Relaxed crystal structures

Mg3WN4 (P-43m), relaxed in r2SCAN:
{"group": "P-43m", "cell": {"a": 5.388}, "sites": [["W", "1a", 0, 0, 0], ["Mg", "3d", 0.5, 0, 0], ["N", "4e", 0.1992, 0.1992, 0.1992]]}

Mg3B2N4 (I213), relaxed in r2SCAN:
{"group": "I2_13", "cell": {"a": 7.69}, "sites": [["Mg", "12b", 0.87, 0, 0.25], ["B", "8a", 0.161, 0.161, 0.161], ["N", "8a", 0.0604, 0.0604, 0.0604], ["N", "8a", 0.2624, 0.2624, 0.2624]]}

Mg3B2N4 (P2/c), relaxed in r2SCAN:
{"group": "P2/c", "cell": {"a": 5.278, "b": 5.528, "c": 10.164, "beta": 119.16}, "sites": [["Mg", "2e", 0, 0.2464, 0.25], ["Mg", "4g", 0.0078, 0.2498, 0.5354], ["B", "2f", 0.5, 0.4578, 0.25], ["B", "2d", 0.5, 0, 0], ["N", "4g", 0.2124, 0.4543, 0.164], ["N", "4g", 0.2166, 0.0392, 0.4443]]}
